Relaxed structures from a DFT study of Pt on Cu's site at the 1/2⟨110⟩ edge dislocation in Cu (Fm-3m)

They can include metastable forms and reference structures, such as a clean host or a free molecule. Learned potentials proposed many of the starting structures, and made any amorphous part.

The defect in the dipole's cell (Cu743Pt), relaxed in PBEsol with the first 506 atoms held:
744
Lattice="39.2928 0 0 0.0652 24.6673 2.1821 0 0 8.7284" pbc="T T T"
Cu 5.089 1.185 0.643
Cu 7.713 1.241 0.63
Cu 12.999 1.242 0.629
Cu 15.63 1.194 0.639
Cu 10.354 1.254 0.627
Cu 18.799 7.198 0.646
Cu 23.487 0.863 0.704
Cu 20.872 0.974 0.684
Cu 2.47 1.083 0.664
Cu 18.251 1.096 0.66
Cu 4.413 7.314 0.707
Cu 16.393 7.328 0.745
Cu 6.801 7.376 0.841
Cu 14.007 7.36 0.882
Cu 9.194 7.347 0.952
Cu 11.606 7.337 0.968
Cu 11.69 3.262 1.247
Cu 1.09 3.043 1.344
Cu 19.637 3.057 1.338
Cu 3.714 3.163 1.313
Cu 6.355 3.248 1.277
Cu 14.358 3.248 1.267
Cu 17.007 3.177 1.303
Cu 9.016 3.266 1.251
Cu 25.071 9.005 1.345
Cu 27.552 8.967 1.328
Cu 30.038 8.955 1.322
Cu 32.524 8.962 1.328
Cu 35.009 8.998 1.342
Cu 22.25 2.94 1.364
Cu 24.846 2.852 1.379
Cu 22.6 9.085 1.366
Cu 37.483 9.075 1.36
Cu 0.648 9.191 1.385
Cu 20.147 9.207 1.397
Cu 3.089 9.328 1.43
Cu 17.708 9.346 1.448
Cu 22.742 15.31 1.433
Cu 5.526 9.432 1.498
Cu 15.269 9.433 1.52
Cu 20.303 15.45 1.482
Cu 2.964 15.559 1.514
Cu 5.437 15.64 1.531
Cu 15.375 15.643 1.532
Cu 17.848 15.568 1.511
Cu 7.921 15.679 1.546
Cu 12.893 15.679 1.548
Cu 10.399 9.442 1.607
Cu 12.832 9.444 1.587
Cu 7.966 9.455 1.571
Cu 10.407 15.689 1.554
Cu 10.356 5.27 1.825
Cu 13.034 5.269 1.841
Cu 4.961 5.233 1.935
Cu 15.742 5.24 1.909
Cu 7.671 5.276 1.856
Cu 21.044 5.02 2.031
Cu 38.989 5.01 2.039
Cu 2.3 5.124 2.001
Cu 18.425 5.138 1.986
Cu 28.745 4.833 2.072
Cu 31.298 4.831 2.073
Cu 23.625 4.925 2.056
Cu 26.189 4.862 2.068
Cu 33.853 4.858 2.071
Cu 36.414 4.918 2.061
Cu 23.883 11.112 2.106
Cu 26.346 11.054 2.075
Cu 21.429 11.22 2.137
Cu 1.818 11.341 2.164
Cu 18.982 11.357 2.171
Cu 4.266 11.46 2.203
Cu 6.72 11.522 2.248
Cu 16.533 11.468 2.212
Cu 21.652 17.459 2.234
Cu 22.181 23.559 2.213
Cu 19.561 23.681 2.189
Cu 3.9 23.779 2.171
Cu 16.947 23.789 2.17
Cu 6.506 23.856 2.16
Cu 9.114 23.892 2.158
Cu 11.727 23.894 2.159
Cu 14.338 23.862 2.16
Cu 9.175 11.532 2.286
Cu 11.625 11.528 2.291
Cu 14.078 11.518 2.26
Cu 19.193 17.585 2.266
Cu 4.123 17.67 2.273
Cu 6.636 17.729 2.274
Cu 14.188 17.732 2.275
Cu 16.699 17.677 2.273
Cu 9.154 17.755 2.276
Cu 11.671 17.755 2.277
Cu 3.779 1.138 2.835
Cu 6.399 1.22 2.817
Cu 14.316 1.224 2.814
Cu 16.941 1.15 2.831
Cu 9.031 1.251 2.81
Cu 11.678 1.251 2.809
Cu 24.998 6.94 2.784
Cu 27.512 6.899 2.781
Cu 30.03 6.886 2.78
Cu 32.547 6.896 2.782
Cu 35.064 6.934 2.784
Cu 22.495 7.017 2.787
Cu 37.572 7.008 2.784
Cu 0.765 7.115 2.794
Cu 20.02 7.13 2.805
Cu 3.209 7.248 2.841
Cu 22.18 0.915 2.877
Cu 19.562 1.036 2.854
Cu 17.591 7.269 2.869
Cu 22.69 13.235 2.871
Cu 20.244 13.369 2.907
Cu 3.01 13.484 2.937
Cu 17.794 13.494 2.938
Cu 5.608 7.36 2.953
Cu 15.2 7.36 2.996
Cu 5.47 13.57 2.965
Cu 7.936 13.607 2.993
Cu 10.403 13.612 3.007
Cu 12.869 13.604 2.997
Cu 15.334 13.572 2.97
Cu 20.692 19.578 3.042
Cu 18.099 19.684 3.009
Cu 5.306 19.753 2.991
Cu 7.864 19.8 2.985
Cu 10.417 19.815 2.985
Cu 12.971 19.803 2.987
Cu 15.529 19.76 2.993
Cu 12.81 7.347 3.118
Cu 7.995 7.365 3.088
Cu 10.399 7.336 3.155
Cu 7.683 3.263 3.444
Cu 10.353 3.264 3.428
Cu 13.026 3.259 3.437
Cu 20.946 2.996 3.534
Cu 39.077 2.984 3.539
Cu 2.4 3.104 3.512
Cu 18.324 3.12 3.504
Cu 5.032 3.214 3.477
Cu 15.685 3.222 3.467
Cu 23.833 9.04 3.537
Cu 26.311 8.982 3.518
Cu 28.795 8.958 3.506
Cu 31.281 8.956 3.506
Cu 33.767 8.975 3.517
Cu 36.248 9.031 3.533
Cu 26.14 2.821 3.565
Cu 23.549 2.892 3.555
Cu 21.371 9.142 3.562
Cu 38.715 9.129 3.553
Cu 1.87 9.259 3.587
Cu 18.926 9.278 3.602
Cu 4.307 9.389 3.643
Cu 21.523 15.38 3.643
Cu 14.05 9.445 3.74
Cu 16.489 9.4 3.664
Cu 6.747 9.452 3.719
Cu 19.077 15.513 3.68
Cu 4.199 15.605 3.705
Cu 16.613 15.611 3.704
Cu 6.678 15.664 3.721
Cu 9.164 15.687 3.733
Cu 11.65 15.686 3.735
Cu 14.135 15.665 3.723
Cu 22.108 21.536 3.732
Cu 19.487 21.659 3.703
Cu 3.956 21.751 3.683
Cu 6.545 21.821 3.673
Cu 14.296 21.827 3.674
Cu 16.885 21.76 3.683
Cu 9.128 21.856 3.671
Cu 11.711 21.858 3.672
Cu 9.183 9.448 3.778
Cu 11.615 9.441 3.786
Cu 9.018 5.274 4.016
Cu 11.693 5.269 4.009
Cu 17.093 5.196 4.133
Cu 6.315 5.265 4.074
Cu 14.385 5.262 4.051
Cu 24.909 4.889 4.246
Cu 35.132 4.884 4.25
Cu 22.338 4.968 4.228
Cu 37.699 4.961 4.234
Cu 0.993 5.065 4.204
Cu 19.741 5.077 4.194
Cu 3.622 5.183 4.154
Cu 27.468 4.844 4.253
Cu 30.021 4.828 4.255
Cu 32.575 4.841 4.255
Cu 25.114 11.077 4.273
Cu 22.654 11.16 4.304
Cu 0.595 11.273 4.329
Cu 20.205 11.288 4.336
Cu 5.203 23.822 4.347
Cu 15.642 23.831 4.346
Cu 7.809 23.879 4.34
Cu 10.42 23.897 4.341
Cu 13.033 23.882 4.341
Cu 3.041 11.406 4.365
Cu 17.758 11.419 4.373
Cu 5.492 11.499 4.407
Cu 15.305 11.501 4.418
Cu 22.862 17.388 4.38
Cu 20.428 17.526 4.438
Cu 23.492 23.503 4.407
Cu 20.87 23.62 4.383
Cu 2.595 23.727 4.363
Cu 18.253 23.739 4.361
Cu 7.948 11.531 4.452
Cu 10.4 11.53 4.475
Cu 12.851 11.526 4.461
Cu 17.949 17.636 4.453
Cu 5.379 17.704 4.455
Cu 7.895 17.745 4.457
Cu 12.93 17.747 4.459
Cu 15.445 17.709 4.456
Cu 10.413 17.758 4.459
Cu 20.872 0.974 5.048
Cu 2.47 1.083 5.029
Cu 18.251 1.096 5.024
Cu 5.089 1.185 5.007
Cu 7.713 1.241 4.994
Cu 12.999 1.242 4.993
Cu 15.63 1.194 5.003
Cu 10.354 1.254 4.991
Cu 26.254 6.915 4.964
Cu 28.771 6.889 4.962
Cu 31.288 6.888 4.963
Cu 33.806 6.911 4.966
Cu 23.744 6.974 4.967
Cu 36.32 6.966 4.966
Cu 21.253 7.069 4.975
Cu 38.819 7.058 4.969
Cu 1.993 7.179 4.992
Cu 18.799 7.198 5.011
Cu 23.916 13.183 5.031
Cu 23.487 0.863 5.068
Cu 4.413 7.314 5.071
Cu 16.393 7.328 5.109
Cu 21.467 13.3 5.072
Cu 1.784 13.423 5.105
Cu 19.02 13.436 5.105
Cu 4.239 13.533 5.133
Cu 16.565 13.54 5.136
Cu 6.801 7.376 5.206
Cu 14.007 7.36 5.246
Cu 6.703 13.594 5.162
Cu 9.17 13.612 5.185
Cu 11.636 13.61 5.187
Cu 14.101 13.593 5.167
Cu 22.005 19.517 5.248
Cu 19.391 19.634 5.205
Cu 4.023 19.717 5.18
Cu 16.812 19.727 5.182
Cu 6.586 19.781 5.169
Cu 9.141 19.811 5.166
Cu 11.694 19.812 5.167
Cu 14.249 19.785 5.171
Cu 9.194 7.347 5.316
Cu 11.606 7.337 5.332
Cu 6.355 3.248 5.641
Cu 14.358 3.248 5.632
Cu 9.016 3.266 5.615
Cu 11.69 3.262 5.612
Cu 22.25 2.94 5.728
Cu 24.846 2.852 5.743
Cu 1.09 3.043 5.708
Cu 19.637 3.057 5.702
Cu 3.714 3.163 5.677
Cu 17.007 3.177 5.668
Cu 25.071 9.005 5.709
Cu 27.552 8.967 5.693
Cu 30.038 8.955 5.686
Cu 32.524 8.962 5.692
Cu 35.009 8.998 5.707
Cu 22.6 9.085 5.73
Cu 37.483 9.075 5.724
Cu 0.648 9.191 5.75
Cu 20.147 9.207 5.761
Cu 3.089 9.328 5.794
Cu 17.708 9.346 5.812
Cu 22.742 15.31 5.798
Cu 20.303 15.45 5.846
Cu 5.526 9.432 5.862
Cu 15.269 9.433 5.884
Cu 7.966 9.455 5.936
Cu 2.964 15.559 5.878
Cu 5.437 15.64 5.896
Cu 15.375 15.643 5.896
Cu 17.848 15.568 5.875
Cu 7.921 15.679 5.91
Cu 10.407 15.689 5.918
Cu 12.893 15.679 5.912
Cu 20.795 21.598 5.898
Cu 18.184 21.713 5.874
Cu 5.251 21.791 5.859
Cu 7.837 21.843 5.854
Cu 13.003 21.847 5.855
Cu 15.589 21.798 5.86
Cu 10.42 21.861 5.854
Cu 10.399 9.442 5.971
Cu 12.832 9.444 5.951
Cu 7.671 5.276 6.22
Cu 10.356 5.27 6.189
Cu 13.034 5.268 6.205
Cu 18.425 5.138 6.35
Cu 4.961 5.233 6.299
Cu 15.742 5.24 6.273
Cu 28.745 4.833 6.436
Cu 31.298 4.831 6.437
Cu 23.625 4.925 6.421
Cu 26.189 4.862 6.432
Cu 33.853 4.858 6.435
Cu 36.414 4.918 6.425
Cu 21.044 5.02 6.395
Cu 38.989 5.01 6.403
Cu 2.3 5.124 6.365
Cu 26.346 11.054 6.439
Cu 23.883 11.112 6.471
Cu 21.429 11.22 6.501
Cu 1.818 11.341 6.528
Cu 18.982 11.357 6.535
Cu 3.9 23.779 6.536
Cu 16.947 23.789 6.534
Cu 6.506 23.856 6.524
Cu 9.114 23.892 6.523
Cu 11.727 23.894 6.523
Cu 14.338 23.862 6.525
Cu 4.266 11.46 6.567
Cu 6.72 11.522 6.612
Cu 9.175 11.532 6.65
Cu 14.078 11.518 6.624
Cu 16.533 11.468 6.577
Cu 21.652 17.459 6.599
Cu 19.193 17.585 6.631
Cu 4.123 17.67 6.637
Cu 6.636 17.729 6.638
Cu 14.188 17.732 6.639
Cu 16.699 17.677 6.637
Cu 9.154 17.755 6.641
Cu 11.671 17.755 6.642
Cu 22.181 23.559 6.577
Cu 19.561 23.681 6.553
Cu 11.625 11.528 6.655
Cu 24.998 6.94 7.148
Cu 27.512 6.899 7.145
Cu 30.03 6.886 7.144
Cu 32.547 6.896 7.146
Cu 35.064 6.934 7.148
Cu 37.572 7.008 7.148
Cu 22.18 0.915 7.241
Cu 19.562 1.036 7.218
Cu 3.779 1.138 7.199
Cu 6.399 1.22 7.181
Cu 14.316 1.224 7.178
Cu 16.941 1.15 7.195
Cu 9.031 1.251 7.173
Cu 11.678 1.251 7.173
Cu 22.495 7.017 7.151
Cu 0.765 7.115 7.157
Cu 20.02 7.13 7.168
Cu 3.209 7.248 7.204
Cu 17.591 7.269 7.233
Cu 22.69 13.235 7.235
Cu 5.608 7.36 7.316
Cu 20.244 13.369 7.271
Cu 3.01 13.484 7.302
Cu 17.794 13.494 7.303
Cu 5.47 13.57 7.33
Cu 15.334 13.572 7.334
Cu 7.864 19.8 7.349
Cu 10.417 19.815 7.349
Cu 15.2 7.36 7.36
Cu 7.936 13.607 7.357
Cu 10.403 13.612 7.371
Cu 12.869 13.604 7.362
Cu 20.692 19.578 7.406
Cu 18.099 19.684 7.374
Cu 5.306 19.753 7.355
Cu 12.971 19.803 7.351
Cu 15.529 19.76 7.357
Cu 10.399 7.336 7.519
Cu 12.809 7.347 7.482
Cu 7.995 7.365 7.452
Cu 5.032 3.214 7.841
Cu 15.685 3.222 7.83
Cu 7.683 3.263 7.808
Cu 10.353 3.264 7.792
Cu 13.026 3.259 7.801
Cu 26.14 2.821 7.929
Cu 23.549 2.892 7.919
Cu 20.946 2.996 7.898
Cu 39.077 2.984 7.902
Cu 2.4 3.104 7.875
Cu 18.324 3.12 7.868
Cu 23.833 9.04 7.901
Cu 26.311 8.982 7.882
Cu 28.795 8.958 7.869
Cu 31.281 8.956 7.869
Cu 33.767 8.975 7.881
Cu 36.248 9.031 7.896
Cu 21.371 9.142 7.926
Cu 38.715 9.129 7.917
Cu 1.87 9.259 7.951
Cu 18.926 9.278 7.965
Cu 4.307 9.389 8.007
Cu 16.489 9.4 8.028
Cu 21.523 15.379 8.007
Cu 19.077 15.513 8.045
Cu 3.956 21.751 8.048
Cu 6.545 21.821 8.037
Cu 14.296 21.827 8.038
Cu 16.885 21.76 8.048
Cu 9.128 21.856 8.036
Cu 11.711 21.858 8.036
Cu 9.183 9.448 8.142
Cu 14.05 9.445 8.104
Cu 6.747 9.452 8.083
Cu 4.199 15.605 8.07
Cu 16.613 15.611 8.069
Cu 6.678 15.664 8.086
Cu 9.164 15.687 8.098
Cu 11.65 15.686 8.099
Cu 14.135 15.665 8.088
Cu 22.108 21.536 8.097
Cu 19.487 21.659 8.067
Cu 11.615 9.441 8.15
Cu 6.315 5.265 8.438
Cu 9.018 5.274 8.38
Cu 11.693 5.269 8.373
Cu 14.385 5.262 8.414
Cu 3.622 5.183 8.518
Cu 17.093 5.196 8.497
Cu 27.468 4.844 8.616
Cu 30.021 4.828 8.618
Cu 32.575 4.841 8.619
Cu 24.909 4.889 8.609
Cu 35.132 4.884 8.613
Cu 22.338 4.968 8.592
Cu 37.699 4.961 8.597
Cu 0.993 5.065 8.568
Cu 19.741 5.077 8.558
Cu 25.114 11.077 8.637
Cu 22.654 11.16 8.668
Cu 0.595 11.273 8.693
Cu 20.205 11.288 8.699
Cu 3.041 11.406 8.729
Cu 17.758 11.419 8.737
Cu 22.862 17.388 8.744
Cu 20.87 23.62 8.748
Cu 2.595 23.727 8.727
Cu 18.253 23.739 8.725
Cu 5.203 23.822 8.711
Cu 15.642 23.831 8.711
Cu 7.809 23.879 8.705
Cu 10.42 23.897 8.706
Cu 13.033 23.882 8.706
Cu 5.492 11.499 8.771
Cu 7.948 11.531 8.816
Cu 10.4 11.53 8.839
Cu 12.851 11.526 8.825
Cu 15.305 11.501 8.782
Cu 20.428 17.526 8.803
Cu 17.949 17.636 8.818
Cu 5.379 17.704 8.82
Cu 7.895 17.745 8.822
Cu 12.93 17.747 8.823
Cu 15.445 17.709 8.821
Cu 10.413 17.758 8.824
Cu 23.492 23.503 8.771
Cu 26.254 6.915 9.328
Cu 28.771 6.889 9.326
Cu 31.288 6.888 9.327
Cu 33.806 6.911 9.329
Cu 23.744 6.974 9.331
Cu 36.32 6.966 9.33
Cu 21.253 7.069 9.338
Cu 38.819 7.058 9.332
Cu 1.993 7.179 9.356
Cu 23.916 13.183 9.396
Cu 21.467 13.3 9.436
Cu 1.784 13.423 9.47
Cu 19.02 13.436 9.47
Cu 4.239 13.533 9.498
Cu 16.565 13.54 9.501
Cu 6.703 13.594 9.527
Cu 9.17 13.612 9.549
Cu 14.101 13.593 9.532
Cu 4.023 19.717 9.545
Cu 16.812 19.727 9.546
Cu 6.586 19.781 9.534
Cu 9.141 19.811 9.531
Cu 11.694 19.812 9.532
Cu 14.249 19.785 9.536
Cu 11.636 13.61 9.552
Cu 22.005 19.517 9.613
Cu 19.391 19.634 9.57
Cu 18.184 21.713 10.239
Cu 5.251 21.791 10.224
Cu 7.837 21.843 10.218
Cu 13.003 21.847 10.22
Cu 15.589 21.798 10.224
Cu 10.42 21.861 10.219
Cu 20.795 21.598 10.263
Cu 26.095 0.788 0.713
Cu 28.704 0.755 0.714
Cu 31.32 0.753 0.711
Cu 33.93 0.788 0.71
Cu 36.54 0.864 0.703
Cu 39.149 0.967 0.686
Cu 27.432 2.801 1.384
Cu 30.016 2.783 1.384
Cu 32.599 2.798 1.383
Cu 35.184 2.848 1.379
Cu 37.778 2.934 1.366
Cu 25.178 15.216 1.362
Cu 34.924 15.193 1.38
Cu 37.358 15.309 1.446
Cu 0.507 15.442 1.489
Cu 28.84 17.305 1.912
Cu 31.25 17.282 1.93
Cu 26.443 17.283 2.005
Cu 28.81 11.033 2.054
Cu 31.276 11.027 2.057
Cu 33.745 11.041 2.079
Cu 36.211 11.101 2.105
Cu 38.665 11.21 2.132
Cu 33.649 17.204 2.069
Cu 24.059 17.325 2.142
Cu 36.032 17.327 2.175
Cu 38.451 17.456 2.247
Cu 27.429 23.408 2.243
Cu 30.07 23.4 2.245
Cu 32.724 23.41 2.237
Cu 24.802 23.458 2.233
Cu 35.361 23.469 2.23
Cu 37.975 23.559 2.212
Cu 1.293 23.672 2.191
Cu 1.624 17.575 2.27
Cu 25.142 13.148 2.825
Cu 27.596 13.119 2.782
Cu 30.046 13.11 2.767
Cu 32.499 13.1 2.792
Cu 34.957 13.13 2.835
Cu 30.017 0.743 2.892
Cu 24.791 0.821 2.892
Cu 27.4 0.766 2.896
Cu 32.626 0.76 2.892
Cu 35.232 0.815 2.887
Cu 37.842 0.91 2.877
Cu 1.163 1.025 2.858
Cu 37.408 13.23 2.874
Cu 0.561 13.359 2.909
Cu 0.164 19.569 3.034
Cu 2.743 19.673 3.007
Cu 23.332 19.458 3.099
Cu 36.841 19.457 3.082
Cu 26.034 19.385 3.18
Cu 28.725 19.375 3.229
Cu 31.387 19.367 3.246
Cu 34.174 19.363 3.183
Cu 26.397 15.2 3.506
Cu 28.83 15.2 3.456
Cu 31.263 15.189 3.465
Cu 33.701 15.169 3.532
Cu 28.726 2.786 3.565
Cu 31.308 2.786 3.565
Cu 33.891 2.818 3.563
Cu 36.478 2.886 3.555
Cu 36.14 15.246 3.598
Cu 23.959 15.253 3.582
Cu 38.577 15.375 3.652
Cu 1.732 15.504 3.686
Cu 38.049 21.535 3.729
Cu 1.364 21.65 3.703
Cu 24.743 21.43 3.768
Cu 27.398 21.388 3.798
Cu 30.065 21.385 3.809
Cu 32.761 21.369 3.778
Cu 35.425 21.431 3.76
Cu 27.637 17.293 4.13
Cu 30.041 17.301 4.087
Cu 27.578 11.04 4.244
Cu 30.044 11.029 4.234
Cu 32.511 11.031 4.248
Cu 32.446 17.268 4.164
Cu 34.979 11.065 4.275
Cu 37.439 11.151 4.3
Cu 25.252 17.288 4.256
Cu 34.838 17.264 4.303
Cu 37.236 17.389 4.402
Cu 0.387 17.518 4.446
Cu 26.114 23.426 4.423
Cu 28.749 23.397 4.427
Cu 31.406 23.386 4.416
Cu 34.039 23.419 4.409
Cu 36.664 23.503 4.403
Cu 39.28 23.615 4.384
Cu 2.871 17.626 4.454
Cu 26.369 13.127 4.984
Cu 28.82 13.113 4.95
Cu 31.272 13.106 4.957
Cu 33.728 13.11 4.996
Cu 36.183 13.176 5.037
Cu 28.709 0.749 5.075
Cu 26.096 0.787 5.077
Cu 31.321 0.75 5.073
Cu 33.929 0.786 5.072
Cu 36.536 0.859 5.065
Cu 39.147 0.965 5.05
Cu 38.631 13.292 5.074
Cu 38.154 19.513 5.236
Cu 1.455 19.624 5.201
Cu 24.679 19.412 5.322
Cu 35.503 19.404 5.297
Cu 27.384 19.376 5.394
Cu 30.068 19.37 5.41
Cu 32.778 19.362 5.371
Cu 30.043 15.193 5.633
Cu 27.433 2.799 5.747
Cu 30.016 2.782 5.747
Cu 32.599 2.798 5.746
Cu 35.184 2.848 5.742
Cu 37.776 2.933 5.73
Cu 25.178 15.216 5.726
Cu 27.613 15.197 5.657
Cu 32.48 15.177 5.674
Cu 34.922 15.2 5.749
Cu 37.357 15.309 5.811
Cu 0.506 15.442 5.854
Cu 34.093 21.394 5.942
Cu 23.424 21.477 5.933
Cu 36.735 21.477 5.924
Cu 0.061 21.593 5.897
Cu 2.662 21.704 5.875
Cu 26.068 21.4 5.968
Cu 28.735 21.381 5.987
Cu 31.42 21.372 5.967
Cu 28.836 17.303 6.277
Cu 31.242 17.28 6.283
Cu 28.809 11.032 6.417
Cu 31.277 11.026 6.42
Cu 33.746 11.041 6.443
Cu 26.442 17.282 6.369
Cu 33.637 17.256 6.404
Cu 36.211 11.102 6.469
Cu 38.665 11.21 6.497
Cu 24.059 17.325 6.507
Cu 36.027 17.325 6.543
Cu 38.449 17.457 6.613
Cu 1.625 17.575 6.635
Cu 27.432 23.405 6.607
Cu 30.082 23.386 6.602
Cu 32.724 23.4 6.597
Cu 24.802 23.458 6.599
Cu 35.349 23.456 6.588
Cu 37.97 23.555 6.575
Cu 1.292 23.672 6.556
Cu 27.594 13.118 7.146
Cu 30.043 13.103 7.13
Cu 37.841 0.91 7.241
Cu 1.162 1.024 7.222
Cu 25.141 13.148 7.19
Cu 32.499 13.097 7.154
Cu 34.958 13.132 7.199
Cu 37.407 13.232 7.239
Cu 30.013 0.75 7.257
Cu 24.792 0.82 7.256
Cu 27.402 0.764 7.259
Cu 32.626 0.766 7.257
Cu 35.234 0.822 7.253
Cu 0.56 13.359 7.273
Cu 36.837 19.457 7.442
Cu 0.161 19.569 7.399
Cu 2.742 19.673 7.371
Cu 26.037 19.384 7.547
Cu 31.404 19.358 7.549
Cu 34.173 19.381 7.486
Cu 23.333 19.459 7.463
Cu 28.733 19.374 7.588
Cu 28.828 15.198 7.821
Cu 31.255 15.168 7.824
Cu 28.724 2.788 7.929
Cu 31.307 2.788 7.93
Cu 33.891 2.82 7.928
Cu 36.48 2.888 7.92
Cu 26.396 15.2 7.871
Cu 33.702 15.169 7.888
Cu 23.958 15.252 7.947
Cu 36.137 15.253 7.965
Cu 38.576 15.376 8.017
Cu 1.732 15.504 8.05
Cu 24.745 21.429 8.133
Cu 32.76 21.397 8.129
Cu 35.422 21.437 8.115
Cu 38.046 21.534 8.091
Cu 1.362 21.649 8.067
Cu 27.402 21.386 8.161
Cu 30.078 21.379 8.161
Cu 30.037 17.302 8.449
Cu 32.428 17.204 8.502
Cu 27.636 17.294 8.494
Cu 27.578 11.04 8.608
Cu 30.042 11.027 8.598
Cu 32.511 11.029 8.612
Cu 34.979 11.064 8.638
Cu 25.251 17.288 8.621
Cu 37.439 11.15 8.664
Cu 34.819 17.287 8.664
Cu 39.278 23.613 8.747
Cu 37.229 17.391 8.767
Cu 0.384 17.518 8.809
Cu 2.871 17.626 8.819
Cu 26.116 23.425 8.786
Cu 28.756 23.393 8.788
Cu 31.4 23.398 8.783
Cu 34.042 23.431 8.777
Cu 36.662 23.505 8.765
Cu 26.369 13.128 9.348
Cu 28.821 13.114 9.316
Cu 31.27 13.099 9.321
Cu 33.729 13.106 9.358
Cu 36.185 13.173 9.401
Cu 38.631 13.293 9.438
Cu 38.146 19.513 9.601
Cu 1.453 19.623 9.565
Cu 24.682 19.411 9.687
Pt 32.785 19.359 9.742
Cu 35.514 19.417 9.656
Cu 27.398 19.377 9.758
Cu 30.065 19.376 9.775
Cu 27.615 15.198 10.022
Cu 30.047 15.197 9.999
Cu 32.478 15.161 10.037
Cu 2.662 21.703 10.238
Cu 26.069 21.4 10.332
Cu 28.733 21.387 10.349
Cu 34.126 21.436 10.33
Cu 23.423 21.477 10.296
Cu 36.742 21.485 10.288
Cu 0.062 21.593 10.261
Cu 31.387 21.412 10.357
